Relaxed structures from a DFT study of P substituting for Al at the coincidence interface of NiAl(110) with O-terminated α-quartz SiO2(0001)

They can include metastable forms and reference structures, such as a clean host or a free molecule. Learned potentials proposed many of the starting structures, and made any amorphous part.

A periodic cell (Al91Ni92O96PSi40), relaxed in r2SCAN with the first 54 atoms held:
320
Lattice="8.5906 0 0 0 20.2483 0 -0.2055 -1.1179 22.9978" pbc="T T T"
Al 0.323 1.729 0.011
Al 5.979 9.548 0.025
Al 0.394 13.598 -0.001
Ni 4.376 11.595 0.145
Ni 4.623 15.631 0.084
Ni 7.573 15.771 0.084
Al 6.074 5.73 0.183
Ni 1.766 19.882 0.2
Ni 4.412 19.917 0.238
Ni 7.407 20.069 0.189
Ni 7.306 3.6 0.286
Ni 2.131 4.267 0.263
Ni 1.568 7.398 0.301
Ni 7.726 11.599 0.334
Ni 4.506 3.777 0.377
Ni 7.671 7.635 0.387
Ni 3.167 9.546 0.438
Ni 1.755 11.624 0.533
O 2.204 10.683 20.132
Si 1.721 12.199 20.113
Si 6.151 -0.818 20.418
Si 1.805 7.101 20.401
Si 5.924 9.851 20.381
Si 6.051 14.707 20.443
Si 1.688 17.089 20.406
Si 5.831 4.633 20.533
Si 1.35 2.234 20.606
O 5.475 0.411 21.19
O 1.165 8.38 21.202
O 6.087 8.532 21.294
O 2.344 15.921 21.348
O 1.01 3.581 21.419
O 5.422 11.062 21.354
O 6.557 13.489 21.383
O 5.229 15.69 21.448
O 6.41 18.176 21.432
O 2.326 6.003 21.451
Al 2.36 9.73 21.535
O 0.728 17.831 21.503
O 6.87 3.853 21.569
O 1.46 12.817 21.64
O 1.416 0.973 21.668
O 4.889 5.296 21.715
Al -0.101 4.444 22.546
Al 3.287 5 22.596
Al 5.874 12.322 22.563
Al 5.809 16.915 22.613
Al 5.644 0.659 22.918
Al 0.334 8.46 22.94
Al 3.006 16.685 22.894
Al 0.069 16.781 22.876
Al 2.833 0.674 22.972
Al 2.891 12.56 22.989
Ni 1.487 14.754 22.977
Ni 4.702 13.735 1.821
Ni 4.665 17.792 1.835
Ni 7.38 17.811 1.774
Ni 7.429 13.738 1.916
Al 3.179 15.748 1.942
Ni 1.742 17.77 1.905
Ni 7.429 1.649 2.015
Al 0.368 3.653 2.038
Al 0.335 15.734 1.97
Al 6.062 15.762 1.975
Al 0.273 19.822 2.048
Ni 1.725 1.559 2.067
Ni 4.573 1.608 2.083
Ni 4.504 5.669 2.067
Ni 7.565 5.652 2.064
Al 6.017 7.646 2.084
Al 3.208 7.731 2.051
Ni 7.487 9.661 2.051
Al 6.051 11.71 2.059
Ni 1.768 13.705 2.095
Al 3.129 19.815 2.125
Al 6.006 19.864 2.064
Al 6.008 3.658 2.206
Ni 1.776 5.701 2.185
Ni 4.73 9.703 2.186
Al 3.282 11.686 2.242
Al 3.121 3.591 2.253
Al 0.38 7.698 2.267
Ni 1.701 9.721 2.309
Al 0.288 11.716 2.314
Al 0.284 17.768 3.921
Al 3.194 17.772 3.943
Al 6.04 13.754 4.037
Ni 1.769 15.738 3.964
Ni 4.631 15.778 3.979
Ni 7.463 15.757 3.997
Al 6.045 17.793 3.963
Al 0.29 1.591 4.101
Al 3.148 1.579 4.146
Al 6.045 1.594 4.119
Ni 7.504 3.618 4.123
Al 0.332 5.64 4.145
Al 6.046 5.63 4.107
Ni 4.621 7.643 4.077
Ni 7.452 7.646 4.106
Al 0.308 13.749 4.101
Al 3.246 13.747 4.074
Ni 1.696 19.806 4.08
Ni 4.606 19.808 4.07
Ni 7.468 19.811 4.068
Ni 1.694 3.608 4.187
Ni 4.6 3.606 4.175
Al 3.175 5.638 4.168
Ni 1.819 7.686 4.17
Al 0.298 9.699 4.204
Al 3.24 9.691 4.192
Al 6.079 9.682 4.155
Ni 1.806 11.714 4.21
Ni 4.684 11.71 4.212
Ni 7.42 11.745 4.201
Ni 1.738 17.789 5.895
Al 0.369 15.749 6.032
Al 3.165 15.756 6.046
Al 6.042 15.766 6.048
Ni 4.58 17.803 6.003
Ni 7.503 17.764 5.973
Ni 7.506 5.634 6.136
Al 6.043 7.641 6.124
Al 0.334 7.667 6.143
Ni 1.81 13.71 6.118
Ni 7.454 13.761 6.144
Al 0.306 19.809 6.118
Al 3.144 19.823 6.09
Al 6.046 19.812 6.084
Ni 1.69 1.584 6.195
Ni 4.618 1.607 6.155
Ni 7.493 1.578 6.194
Al 0.316 3.623 6.228
Al 3.135 3.609 6.18
Al 6.082 3.598 6.187
Ni 4.625 5.597 6.152
Ni 1.736 5.661 6.189
Al 3.227 7.662 6.158
Ni 1.782 9.709 6.187
Ni 4.668 9.681 6.229
Ni 7.477 9.682 6.167
Al 0.312 11.722 6.186
Al 3.251 11.716 6.2
Al 6.086 11.736 6.24
Ni 4.657 13.745 6.176
Ni 4.521 15.782 8.049
Ni 7.593 15.77 8.013
Al 0.366 17.775 7.954
Al 3.1 17.794 7.977
Al 6.05 17.764 7.958
Al 3.161 1.58 8.121
Ni 4.559 3.6 8.15
Al 6.096 5.625 8.109
Ni 1.82 7.685 8.13
Ni 7.455 7.653 8.092
Al 0.32 9.643 8.141
Al 0.363 13.764 8.059
Ni 4.564 19.783 8.057
Ni 7.482 19.793 8.137
Al 6.058 1.53 8.18
Al 3.19 5.647 8.157
Al 0.304 5.689 8.237
Ni 4.641 7.681 8.169
Al 3.197 9.696 8.191
Al 6.13 9.7 8.195
Ni 1.79 11.736 8.168
Al 3.246 13.727 8.194
Ni 1.729 19.838 8.237
Al 0.293 1.585 8.261
Ni 1.74 3.64 8.328
Ni 7.562 3.617 8.29
Ni 4.709 11.705 8.26
Ni 7.479 11.738 8.332
Al 6.027 13.814 8.313
Ni 1.787 15.712 8.293
Ni 4.599 17.718 9.768
Ni 7.478 17.817 9.795
Ni 6.131 15.777 9.873
Ni 4.571 1.595 10.01
Ni 1.799 5.709 10.038
Ni 4.699 5.76 9.975
Ni 0.326 7.691 10.03
Ni 4.679 9.692 9.997
P 0.487 11.781 10.026
Ni 1.717 13.636 10.023
Ni 7.655 13.612 10.011
Ni 1.672 17.798 9.958
Ni 1.845 1.596 10.073
Al 5.981 3.636 10.087
Ni 7.402 5.658 10.146
Ni 1.665 9.847 10.051
Ni 7.615 9.824 10.13
Ni 7.389 1.665 10.182
Al 6.179 7.767 10.208
Ni 5.929 19.724 10.173
Al 0.131 -0.395 10.345
Al 3.301 11.696 10.261
Al 0.214 15.823 10.33
Al 3.14 7.756 10.408
Al 3.262 15.819 10.363
Al 3.314 19.729 10.414
Al 3.264 3.703 10.486
Al 0.404 3.623 10.611
Al 6.002 11.772 10.718
O 4.456 12.405 11.604
O 3.12 14.608 11.69
Al 6.036 17.514 11.671
O 7.067 11.215 12.011
O 0.176 15.339 12.043
Al 5.539 0.859 12.1
Al 0.937 8.092 12.186
Al 1.363 18.349 12.183
O 0.324 -0.435 12.312
O 3.639 4.145 12.259
O 0.637 4.215 12.316
Al 5.277 5.41 12.292
O 7.079 5.647 12.312
O 2.773 8.064 12.279
O 2.912 19.193 12.54
O 7.126 1.435 12.608
Si 3.888 13.559 12.67
O 4.622 17.17 12.668
O 7.232 17.383 12.929
O 0.386 9.499 12.978
O 4.475 1.725 13.159
Si 8.357 5.231 13.187
O 4.937 6.846 13.158
Si 8.031 10.767 13.23
Si 8.198 16.173 13.264
Si 8.286 0.653 13.374
Si 4.027 18.419 13.429
Si 4.026 3.184 13.511
Si 3.848 7.916 13.522
O 5.11 14.282 13.479
O 0.655 6.644 13.679
O 0.379 12.009 13.739
O 2.92 12.757 13.72
O 0.993 17.228 13.688
O 5.24 19.514 13.72
O 0.8 1.691 13.924
O 5.311 4.193 13.937
O 4.55 9.33 13.91
O 7.039 10.354 14.434
O 7.544 15.169 14.366
O 7.646 -0.156 14.647
O 7.797 4.648 14.614
O 2.94 3.091 14.697
Si 1.698 12.195 14.658
O 2.984 7.346 14.769
Si 6.068 14.567 14.773
O 3.309 17.913 14.796
Si 5.73 9.641 14.987
Si 6.159 -0.604 15.091
Si 1.47 6.989 15.15
Si 1.827 17.38 15.137
Si 1.738 2.106 15.168
Si 6.326 4.384 15.231
O 1.975 10.776 15.429
O 6.2 13.151 15.534
O 6.168 8.227 15.638
O 1.718 15.908 15.701
O 2.222 0.709 15.819
O 1.459 13.294 15.827
O 5.435 15.661 15.798
O 6.14 18.227 15.823
O 0.896 8.323 15.856
O 5.458 0.517 16.006
O 6.257 3.025 16.067
O 5.806 5.625 16.107
O 1.462 5.677 16.078
O 5.183 10.682 16.09
O 1.165 18.491 16.085
O 0.987 3.002 16.288
Si 1.525 9.679 16.549
Si 5.694 12.103 16.665
Si 1.55 14.641 16.691
Si 5.749 16.947 16.735
Si 5.998 7.1 16.76
Si 1.713 -0.424 16.853
Si 5.68 1.8 16.951
Si 1.264 4.395 17.063
O 2.825 9.257 17.417
O 4.383 12.66 17.41
O 0.371 10.266 17.515
O 0.179 14.787 17.537
O 4.266 2.219 17.616
O 7.359 7.058 17.642
O 2.852 14.725 17.639
O 4.398 17.226 17.592
O 0.461 0.129 17.686
O 4.714 7.429 17.667
O 6.914 11.925 17.691
O 7.043 16.737 17.685
O 2.982 -0.796 17.761
O -0.094 4.66 17.912
O 2.592 4.234 18.007
O 6.755 1.434 18.076
Si 3.849 8.554 18.448
Si 8.047 11.145 18.52
Si 3.833 13.742 18.454
Si 8.136 15.9 18.527
Si 3.871 18.394 18.593
Si 3.605 3.179 18.734
Si 7.961 5.984 18.682
Si 8.04 0.76 18.762
O 0.802 16.753 19.089
O 4.826 9.605 19.188
O 0.369 12.291 19.237
O 5.102 14.434 19.16
O 5.21 19.065 19.156
O 0.661 6.565 19.422
O 0.179 1.959 19.549
O 4.846 3.887 19.507
O 3.039 7.732 19.586
O 7.334 10.222 19.642
O 2.932 13.106 19.607
O 6.763 5.631 19.701
O 7.592 -0.401 19.782
O 2.761 2.329 19.818
O 7.418 15.319 19.839
O 2.962 17.905 19.83

A slab (Al91Ni92O96PSi40, net moment 1.6 μB), relaxed in r2SCAN with the first 54 atoms held:
320
Lattice="8.5906 0 0 0 20.2483 0 0 0 36.5" pbc="T T F"
Si 1.721 12.199 15.049
O 2.204 10.683 15.067
Si 1.805 7.101 15.336
Si 5.924 9.851 15.316
Si 1.688 17.089 15.341
Si 6.051 14.707 15.378
Si 6.151 19.43 15.353
Si 1.35 2.234 15.541
Si 5.831 4.633 15.468
O 5.475 0.411 16.125
O 1.165 8.38 16.137
O 6.087 8.532 16.229
O 5.422 11.062 16.289
O 6.557 13.489 16.318
O 2.344 15.921 16.283
O 1.01 3.581 16.354
O 2.326 6.003 16.386
O 5.229 15.69 16.383
O 0.728 17.831 16.438
O 6.41 18.176 16.367
O 6.87 3.853 16.504
Al 2.36 9.73 16.47
O 1.416 0.973 16.603
O 4.889 5.296 16.65
O 1.46 12.817 16.575
Al 8.49 4.444 17.481
Al 3.287 5 17.531
Al 5.874 12.322 17.498
Al 5.809 16.915 17.548
Al 3.006 16.685 17.829
Al 0.069 16.781 17.811
Al 0.117 0.612 17.944
Al 2.833 0.674 17.907
Al 5.644 0.659 17.853
Al 0.334 8.46 17.875
Al 0.188 12.48 17.932
Al 2.891 12.56 17.924
Ni 1.487 14.754 17.912
Al 5.774 8.43 17.958
Ni 4.417 14.513 18.017
Ni 7.367 14.653 18.017
Al 5.869 4.613 18.116
Ni 4.17 10.477 18.078
Ni 1.561 18.764 18.133
Ni 7.201 18.951 18.122
Ni 7.101 2.482 18.219
Ni 1.925 3.15 18.195
Ni 1.363 6.28 18.234
Ni 4.206 18.799 18.171
Ni 4.3 2.659 18.31
Ni 7.466 6.517 18.319
Ni 7.521 10.481 18.267
Ni 2.962 8.428 18.371
Ni 1.549 10.507 18.466
O 3.62 18.617 6.502
O 4.513 12.818 6.594
O 8.094 16.005 6.605
O 0.29 10.149 6.721
O 0.008 0.393 6.843
O 4.613 2.854 6.846
O 8.557 5.292 6.85
O 4.348 7.269 6.87
O 5.251 11.877 7.677
O 0.922 4.362 7.766
O 5.014 16.924 7.787
O 0.911 19.724 7.816
O 5.273 1.83 7.907
O 0.965 9.304 7.918
Si 7.527 16.323 8.05
Si 3.85 18.122 8.015
O 5.217 6.63 8.069
Si 4.05 12.87 8.143
Si 8.335 10.337 8.232
O 6.293 17.475 8.169
Si 8.287 0.369 8.429
Si 4.067 2.82 8.366
Si 8.296 5.2 8.44
Si 3.971 7.627 8.402
O 2.628 12.287 8.579
O 6.916 9.771 8.678
O 6.962 14.954 8.743
O 2.581 17.402 8.698
O 2.621 2.279 8.757
O 7.056 4.423 9.072
O 2.669 7.04 9.105
O 4.365 9.04 9.066
O 0.115 11.644 9.105
O 4.423 14.099 9.107
O 8.554 17.044 9.089
O 4.404 19.228 9.069
O 7.016 19.919 9.058
O 0.129 1.6 9.385
O 4.447 3.98 9.425
O 0.092 6.423 9.422
Si 5.734 9.573 9.749
Si 1.529 12.128 9.747
Si 5.808 14.618 9.796
Si 1.383 17.335 9.763
Si 5.695 19.638 9.929
Si 1.565 2.074 9.953
Si 5.845 4.386 10.131
Si 1.427 6.998 10.13
O 5.403 10.953 10.513
O 1.347 13.518 10.525
O 1.288 18.725 10.61
O 5.352 0.792 10.682
O 1.101 8.476 10.689
O 5.47 15.913 10.691
O 1.327 3.461 10.762
O 5.669 5.838 10.816
O 6.234 8.461 10.814
O 2.006 10.986 10.79
O 6.307 13.432 10.78
O 1.713 16.149 10.815
O 2.147 0.959 10.963
O 5.999 18.515 11.058
O 6.157 3.275 11.268
O 1.823 5.999 11.356
Si 1.654 9.666 11.636
Si 5.829 12.111 11.556
Si 1.589 14.736 11.551
Si 6.063 7.13 11.69
Si 5.788 17.074 11.747
Si 1.777 19.813 11.689
Si 5.725 1.824 11.849
Si 1.515 4.524 11.953
O 3.014 9.156 12.33
O 2.978 14.537 12.372
O 7.461 6.893 12.469
O 7.064 11.631 12.46
O 4.531 12.422 12.476
O 0.285 14.746 12.534
O 3.07 19.315 12.512
O 7.151 16.768 12.577
O 4.381 2.006 12.743
O 0.517 10.003 12.729
O 4.487 17.105 12.73
O 0.58 20.116 12.73
O 6.929 1.28 12.766
O 0.125 4.592 12.815
O 4.872 7.339 12.763
O 2.749 4.112 12.926
Si 3.886 13.626 13.338
Si 3.948 8.472 13.431
Si 8.174 15.881 13.443
Si 8.122 11.023 13.493
Si 3.876 18.369 13.533
Si 8.121 0.66 13.641
Si 8.047 5.869 13.561
Si 3.683 3.058 13.72
O 0.822 16.733 14.042
O 4.851 9.607 14.132
O 5.102 14.36 14.113
O 5.176 19.108 14.118
O 0.359 12.251 14.18
O 0.23 1.899 14.435
O 0.664 6.548 14.374
O 4.873 3.827 14.5
O 2.901 13.115 14.5
O 6.825 5.527 14.576
O 3.068 7.731 14.569
O 7.355 10.218 14.66
O 7.587 19.859 14.744
O 2.796 2.309 14.84
O 7.402 15.331 14.755
O 2.925 17.975 14.787
Ni 7.177 16.687 19.718
Ni 4.481 12.617 19.766
Ni 7.212 12.616 19.823
Ni 1.524 16.648 19.849
Ni 4.454 16.676 19.776
Ni 7.223 0.532 19.928
Al 0.12 14.619 19.903
Al 2.964 14.635 19.871
Al 5.851 14.644 19.899
Ni 1.517 0.435 19.989
Ni 4.359 0.491 19.991
Al 0.159 2.539 19.961
Ni 7.337 4.528 20.023
Ni 4.302 4.554 20.016
Al 5.812 6.529 20.038
Al 2.99 6.611 20.005
Ni 7.273 8.546 19.995
Al 5.836 10.588 19.984
Ni 1.553 12.59 20.021
Al 0.062 18.697 19.988
Al 5.802 18.74 19.994
Al 5.795 2.542 20.128
Ni 1.558 4.577 20.138
Ni 4.518 8.58 20.126
Al 2.92 18.686 20.059
Al 2.913 2.478 20.177
Al 0.156 6.568 20.217
Ni 1.479 8.593 20.246
Al 0.074 10.595 20.238
Al 3.063 10.557 20.169
Ni 1.545 14.631 21.888
Ni 7.24 14.639 21.917
Ni 4.418 14.653 21.89
Al 0.066 16.652 21.9
Al 2.979 16.652 21.905
Al 5.835 16.671 21.911
Al 0.079 0.472 22.005
Al 5.824 0.472 22.02
Ni 7.282 2.494 22.024
Ni 4.409 6.538 22.048
Al 0.076 12.635 22.013
Al 3.021 12.629 21.994
Al 5.821 12.629 21.954
Ni 1.488 18.676 22.016
Ni 4.404 18.677 22.002
Ni 7.247 18.694 22.017
Al 2.948 0.458 22.051
Ni 1.486 2.498 22.09
Ni 4.391 2.495 22.088
Al 0.101 4.525 22.112
Al 2.971 4.529 22.121
Al 5.828 4.519 22.068
Ni 7.229 6.521 22.092
Ni 1.589 6.553 22.136
Al 2.999 8.566 22.131
Al 5.864 8.558 22.104
Ni 1.57 10.605 22.134
Ni 4.455 10.588 22.118
Ni 7.203 10.613 22.116
Al 0.074 8.568 22.155
Al 0.103 14.639 23.947
Al 2.97 14.643 23.944
Ni 1.536 16.661 23.906
Ni 1.51 0.494 24.048
Ni 1.561 12.608 24.021
Ni 7.217 12.626 24.043
Al 5.819 14.653 23.959
Ni 4.405 16.681 23.976
Ni 7.234 16.666 24
Al 0.096 18.694 24.026
Al 2.947 18.699 24.01
Al 5.822 18.689 24.031
Ni 4.412 0.48 24.058
Ni 7.248 0.473 24.053
Al 0.077 2.511 24.097
Al 2.965 2.5 24.093
Al 5.842 2.491 24.096
Ni 1.534 4.54 24.136
Ni 4.432 4.503 24.138
Al 0.09 6.548 24.122
Al 3.005 6.543 24.139
Al 5.82 6.539 24.144
Ni 4.423 8.564 24.131
Al 0.095 10.6 24.1
Al 2.984 10.596 24.107
Al 5.836 10.605 24.129
Ni 4.419 12.617 24.092
Ni 7.233 4.53 24.153
Ni 1.533 8.574 24.157
Ni 7.259 8.568 24.154
Ni 7.286 14.668 25.948
Al 0.177 16.659 25.929
Al 2.96 0.477 26.047
Al 0.092 12.625 25.993
Ni 1.544 14.617 25.969
Ni 4.351 14.68 25.952
Al 2.913 16.672 25.962
Ni 4.338 18.691 26.01
Ni 7.292 18.66 26.032
Al 5.831 0.406 26.097
Al 0.102 0.473 26.055
Ni 1.533 2.49 26.076
Ni 4.43 2.472 26.125
Ni 7.236 2.479 26.12
Al 0.099 4.542 26.123
Al 2.981 4.51 26.116
Ni 1.562 6.561 26.089
Al 2.988 8.586 26.129
Al 5.814 8.578 26.142
Ni 1.526 10.595 26.106
Ni 4.408 10.608 26.093
Ni 7.26 10.604 26.111
Al 2.994 12.617 26.109
Al 5.786 16.659 26.093
Ni 1.536 18.715 26.067
Al 5.831 4.529 26.238
Ni 4.405 6.561 26.209
Ni 7.228 6.566 26.153
Al 0.102 8.55 26.187
Al 5.778 12.704 26.208
Ni 1.479 12.639 27.925
Ni 7.348 12.613 27.944
Ni 4.184 16.588 27.949
Ni 7.459 16.662 27.857
Ni 1.57 0.44 27.976
Ni 4.38 0.497 28.024
Ni 7.263 0.508 28.017
Ni 1.537 4.47 28.006
Ni 5.871 14.756 27.955
Ni 1.493 16.688 28.035
Ni 5.787 18.534 27.969
Ni 0.165 6.513 28.087
Ni 4.387 8.642 28.069
Ni 7.214 8.617 28.091
Ni 1.585 8.666 28.087
Al 0.075 14.596 28.059
Al 2.982 14.573 28.076
Al 0.057 18.775 28.105
Al 0.152 2.428 28.194
Al 2.945 2.469 28.203
Al 5.829 2.527 28.243
Ni 7.489 4.476 28.189
Ni 4.19 4.574 28.188
Al 2.824 6.593 28.245
Al 5.845 10.639 28.16
Al 0.105 10.652 28.217
Al 2.966 10.685 28.163
Al 3.042 18.688 28.167
Al 5.896 6.583 28.294
Al 5.863 16.722 29.575
P 5.848 4.551 29.658
Al 5.848 19.979 29.708
Al 0.112 8.038 29.785
Al 8.587 16.683 29.953

A slab (Al91Ni92O96PSi40, net moment 2 μB), relaxed in r2SCAN with the first 54 atoms held:
320
Lattice="8.5906 0 0 0 20.2483 0 0 0 36.5" pbc="T T F"
Si 1.721 12.199 15.049
O 2.204 10.683 15.067
Si 1.805 7.101 15.336
Si 5.924 9.851 15.316
Si 1.688 17.089 15.341
Si 6.051 14.707 15.378
Si 6.151 19.43 15.353
Si 1.35 2.234 15.541
Si 5.831 4.633 15.468
O 5.475 0.411 16.125
O 1.165 8.38 16.137
O 6.087 8.532 16.229
O 5.422 11.062 16.289
O 6.557 13.489 16.318
O 2.344 15.921 16.283
O 1.01 3.581 16.354
O 2.326 6.003 16.386
O 5.229 15.69 16.383
O 0.728 17.831 16.438
O 6.41 18.176 16.367
O 6.87 3.853 16.504
Al 2.36 9.73 16.47
O 1.416 0.973 16.603
O 4.889 5.296 16.65
O 1.46 12.817 16.575
Al 8.49 4.444 17.481
Al 3.287 5 17.531
Al 5.874 12.322 17.498
Al 5.809 16.915 17.548
Al 3.006 16.685 17.829
Al 0.069 16.781 17.811
Al 0.117 0.612 17.944
Al 2.833 0.674 17.907
Al 5.644 0.659 17.853
Al 0.334 8.46 17.875
Al 0.188 12.48 17.932
Al 2.891 12.56 17.924
Ni 1.487 14.754 17.912
Al 5.774 8.43 17.958
Ni 4.417 14.513 18.017
Ni 7.367 14.653 18.017
Al 5.869 4.613 18.116
Ni 4.17 10.477 18.078
Ni 1.561 18.764 18.133
Ni 7.201 18.951 18.122
Ni 7.101 2.482 18.219
Ni 1.925 3.15 18.195
Ni 1.363 6.28 18.234
Ni 4.206 18.799 18.171
Ni 4.3 2.659 18.31
Ni 7.466 6.517 18.319
Ni 7.521 10.481 18.267
Ni 2.962 8.428 18.371
Ni 1.549 10.507 18.466
O 3.62 18.619 6.503
O 4.514 12.819 6.594
O 8.096 16.004 6.606
O 0.291 10.147 6.721
O 0.008 0.395 6.842
O 4.613 2.854 6.845
O 8.557 5.292 6.849
O 4.347 7.27 6.87
O 5.251 11.877 7.677
O 0.923 4.363 7.765
O 5.014 16.924 7.787
O 0.91 19.725 7.815
O 5.272 1.829 7.907
O 0.966 9.303 7.919
Si 7.527 16.324 8.049
Si 3.85 18.122 8.016
O 5.216 6.63 8.068
Si 4.05 12.87 8.143
Si 8.336 10.336 8.233
O 6.293 17.477 8.167
Si 8.287 0.37 8.428
Si 4.066 2.82 8.366
Si 8.296 5.201 8.44
Si 3.971 7.627 8.402
O 2.628 12.288 8.579
O 6.917 9.77 8.678
O 6.961 14.955 8.742
O 2.58 17.402 8.698
O 2.62 2.28 8.757
O 7.056 4.423 9.071
O 2.669 7.04 9.105
O 4.365 9.041 9.065
O 0.115 11.643 9.105
O 4.423 14.099 9.108
O 8.554 17.044 9.089
O 4.403 19.228 9.071
O 7.015 19.92 9.057
O 0.128 1.6 9.385
O 4.447 3.98 9.424
O 0.092 6.423 9.422
Si 5.734 9.573 9.749
Si 1.529 12.127 9.747
Si 5.807 14.618 9.796
Si 1.383 17.335 9.763
Si 5.695 19.638 9.929
Si 1.565 2.074 9.952
Si 5.846 4.386 10.13
Si 1.427 6.998 10.13
O 5.404 10.954 10.512
O 1.347 13.517 10.525
O 1.288 18.724 10.611
O 5.352 0.792 10.682
O 1.101 8.476 10.689
O 5.47 15.913 10.69
O 1.327 3.46 10.763
O 5.669 5.838 10.815
O 6.233 8.461 10.814
O 2.007 10.986 10.79
O 6.307 13.433 10.78
O 1.713 16.148 10.814
O 2.147 0.958 10.962
O 6.001 18.515 11.057
O 6.157 3.275 11.268
O 1.823 5.998 11.356
Si 1.655 9.666 11.636
Si 5.829 12.111 11.555
Si 1.588 14.736 11.551
Si 6.063 7.13 11.69
Si 5.788 17.075 11.746
Si 1.777 19.814 11.689
Si 5.725 1.824 11.849
Si 1.515 4.524 11.953
O 3.014 9.156 12.33
O 2.977 14.537 12.372
O 7.461 6.893 12.469
O 7.064 11.631 12.46
O 4.531 12.422 12.476
O 0.285 14.747 12.534
O 3.07 19.316 12.513
O 7.15 16.768 12.577
O 4.381 2.007 12.742
O 0.518 10.004 12.728
O 4.487 17.106 12.729
O 0.58 20.117 12.729
O 6.928 1.28 12.768
O 0.124 4.592 12.815
O 4.872 7.338 12.764
O 2.748 4.113 12.926
Si 3.886 13.626 13.338
Si 3.948 8.472 13.431
Si 8.174 15.882 13.443
Si 8.122 11.024 13.493
Si 3.876 18.369 13.533
Si 8.121 0.66 13.641
Si 8.047 5.869 13.561
Si 3.682 3.058 13.72
O 0.822 16.733 14.042
O 4.851 9.607 14.132
O 5.101 14.361 14.114
O 5.176 19.108 14.118
O 0.359 12.252 14.18
O 0.23 1.899 14.435
O 0.664 6.548 14.374
O 4.873 3.826 14.5
O 2.901 13.115 14.5
O 6.825 5.527 14.576
O 3.068 7.731 14.57
O 7.354 10.219 14.66
O 7.588 19.859 14.744
O 2.796 2.309 14.84
O 7.402 15.331 14.755
O 2.925 17.975 14.787
Ni 7.176 16.69 19.718
Ni 4.48 12.614 19.768
Ni 7.211 12.614 19.821
Ni 1.524 16.65 19.847
Ni 4.454 16.681 19.778
Ni 7.22 0.534 19.928
Al 0.118 14.621 19.903
Al 2.965 14.636 19.872
Al 5.851 14.645 19.9
Ni 1.517 0.44 19.989
Ni 4.36 0.49 19.991
Al 0.157 2.539 19.962
Ni 7.341 4.529 20.018
Ni 4.298 4.557 20.014
Al 5.813 6.529 20.041
Al 2.989 6.614 20.009
Ni 7.272 8.548 20.005
Al 5.836 10.586 19.984
Ni 1.553 12.593 20.016
Al 0.062 18.699 19.988
Al 5.802 18.742 19.992
Al 5.795 2.545 20.129
Ni 1.558 4.578 20.132
Ni 4.519 8.578 20.135
Al 2.918 18.689 20.059
Al 2.915 2.479 20.176
Al 0.157 6.573 20.217
Al 0.076 10.593 20.237
Al 3.061 10.553 20.171
Ni 1.479 8.594 20.252
Ni 1.546 14.63 21.887
Ni 7.237 14.64 21.923
Ni 4.418 14.653 21.892
Al 0.066 16.654 21.898
Al 2.977 16.653 21.903
Al 5.835 16.671 21.911
Al 0.076 0.472 22.003
Al 2.948 0.458 22.048
Al 5.822 0.475 22.021
Ni 7.279 2.502 22.034
Al 0.076 12.638 22.005
Al 3.02 12.628 21.99
Al 5.819 12.629 21.951
Ni 1.486 18.678 22.017
Ni 4.405 18.677 21.999
Ni 7.244 18.694 22.014
Ni 1.487 2.496 22.087
Ni 4.389 2.5 22.092
Al 0.105 4.525 22.104
Al 2.966 4.532 22.116
Al 5.827 4.523 22.063
Ni 4.408 6.545 22.054
Ni 7.239 6.521 22.097
Ni 1.582 6.554 22.139
Al 2.986 8.568 22.146
Al 5.875 8.559 22.117
Ni 1.564 10.609 22.135
Ni 4.455 10.584 22.119
Ni 7.208 10.62 22.108
Al 0.079 8.569 22.17
Al 0.102 14.644 23.942
Al 2.971 14.644 23.941
Ni 1.535 16.661 23.905
Ni 1.51 0.486 24.046
Ni 1.557 12.611 24.01
Ni 7.22 12.63 24.03
Al 5.816 14.655 23.959
Ni 4.404 16.682 23.975
Ni 7.233 16.667 24
Al 0.092 18.694 24.024
Al 2.948 18.697 24.007
Al 5.821 18.691 24.034
Ni 4.406 0.471 24.053
Ni 7.246 0.469 24.051
Al 0.086 2.504 24.095
Al 2.957 2.497 24.091
Al 5.835 2.487 24.099
Ni 1.528 4.523 24.128
Ni 4.414 4.507 24.124
Ni 7.256 4.514 24.129
Al 0.105 6.54 24.146
Al 2.983 6.544 24.141
Al 5.832 6.538 24.13
Ni 4.423 8.566 24.124
Al 0.094 10.602 24.11
Al 2.975 10.592 24.106
Al 5.85 10.601 24.127
Ni 4.42 12.614 24.083
Ni 1.5 8.573 24.209
Ni 7.295 8.565 24.196
Ni 7.288 14.673 25.945
Al 0.176 16.663 25.928
Al 2.949 0.482 26.047
Al 0.094 12.627 25.979
Ni 1.541 14.621 25.964
Ni 4.348 14.686 25.95
Al 2.91 16.674 25.959
Ni 4.334 18.692 26.011
Ni 7.291 18.661 26.03
Al 5.829 0.413 26.107
Al 0.104 0.479 26.053
Ni 1.527 2.507 26.093
Ni 4.395 2.482 26.121
Ni 7.262 2.495 26.107
Al 2.97 4.513 26.135
Ni 7.239 6.537 26.138
Ni 1.573 6.552 26.147
Al 2.997 8.587 26.114
Al 5.821 8.585 26.122
Ni 1.517 10.596 26.119
Ni 4.408 10.625 26.066
Ni 7.271 10.611 26.126
Al 2.989 12.627 26.091
Al 5.785 16.663 26.096
Ni 1.535 18.717 26.057
Al 5.826 4.515 26.16
Al 0.108 4.556 26.167
Ni 4.401 6.54 26.152
Al 5.785 12.718 26.188
Al 0.1 8.539 26.333
Ni 1.468 12.639 27.913
Ni 7.364 12.613 27.931
Ni 4.179 16.592 27.945
Ni 7.46 16.671 27.857
Ni 1.554 0.475 27.982
Ni 4.336 0.485 28.021
Ni 7.306 0.507 28.017
Ni 4.397 8.687 28.04
Ni 5.871 14.755 27.95
Ni 1.493 16.688 28.031
Ni 5.786 18.545 27.977
Al 5.832 2.462 28.149
Ni 1.551 4.534 28.052
Ni 7.268 4.532 28.128
Al 0.073 14.603 28.056
Al 2.979 14.572 28.07
Al 0.071 18.776 28.102
Al 0.119 2.501 28.216
Al 2.949 2.506 28.229
Ni 4.379 4.545 28.15
Ni 0.112 6.629 28.165
Al 5.846 6.627 28.194
Ni 1.829 8.663 28.186
Ni 6.987 8.702 28.203
Al 0.116 10.626 28.246
Al 5.792 10.742 28.159
Al 2.997 10.752 28.164
Al 3.022 18.69 28.165
Al 2.953 6.561 28.252
P 0.114 8.379 29.434
Al 5.859 16.714 29.565
Al 5.846 20.028 29.688
Al 5.853 4.535 29.979
Al 0 16.688 29.951
